Relaxed crystal structures

Na2HgSnTe4 (I-42m), relaxed in r2SCAN+rVV10:
{"group": "I-42m", "cell": {"a": 8.26, "c": 7.194}, "sites": [["Na", "4c", 0, 0.5, 0], ["Hg", "2a", 0, 0, 0], ["Sn", "2b", 0, 0, 0.5], ["Te", "8i", 0.1871, 0.1871, 0.2624]]}

Tl2BiGaTe4 (I-42m), relaxed in r2SCAN+rVV10:
{"group": "I-42m", "cell": {"a": 8.445, "c": 7.371}, "sites": [["Tl", "4c", 0, 0.5, 0], ["Bi", "2a", 0, 0, 0], ["Ga", "2b", 0, 0, 0.5], ["Te", "8i", 0.1802, 0.1802, 0.2867]]}

Na2AuSbTe4 (I-42m), relaxed in r2SCAN+rVV10:
{"group": "I-42m", "cell": {"a": 8.334, "c": 6.678}, "sites": [["Na", "4c", 0, 0.5, 0], ["Au", "2a", 0, 0, 0], ["Sb", "2b", 0, 0, 0.5], ["Te", "8i", 0.1918, 0.1918, 0.2468]]}

Ag2HgSnTe4 (I-42m), relaxed in r2SCAN+rVV10:
{"group": "I-42m", "cell": {"a": 6.372, "c": 11.58}, "sites": [["Ag", "4c", 0, 0.5, 0], ["Hg", "2a", 0, 0, 0], ["Sn", "2b", 0, 0, 0.5], ["Te", "8i", 0.2574, 0.2574, 0.1559]]}

HgCd3Te4 (I-42m), relaxed in r2SCAN:
{"group": "I-42m", "cell": {"a": 6.625, "c": 12.032}, "sites": [["Cd", "4c", 0, 0.5, 0], ["Hg", "2a", 0, 0, 0], ["Cd", "2b", 0, 0, 0.5], ["Te", "8i", 0.2514, 0.2514, 0.1444]]}

Hg3ZnTe4 (I-42m), relaxed in r2SCAN+rVV10:
{"group": "I-42m", "cell": {"a": 6.543, "c": 10.896}, "sites": [["Hg", "4c", 0, 0.5, 0], ["Hg", "2a", 0, 0, 0], ["Zn", "2b", 0, 0, 0.5], ["Te", "8i", 0.2671, 0.2671, 0.1567]]}

Li2HgGeTe4 (I-42m), relaxed in r2SCAN+rVV10:
{"group": "I-42m", "cell": {"a": 7.948, "c": 7.007}, "sites": [["Li", "4c", 0, 0.5, 0], ["Hg", "2a", 0, 0, 0], ["Ge", "2b", 0, 0, 0.5], ["Te", "8i", 0.1873, 0.1873, 0.2813]]}

Na2PbHgTe4 (I-42m), relaxed in r2SCAN:
{"group": "I-42m", "cell": {"a": 8.406, "c": 7.191}, "sites": [["Na", "4c", 0, 0.5, 0], ["Hg", "2a", 0, 0, 0], ["Pb", "2b", 0, 0, 0.5], ["Te", "8i", 0.191, 0.191, 0.2493]]}
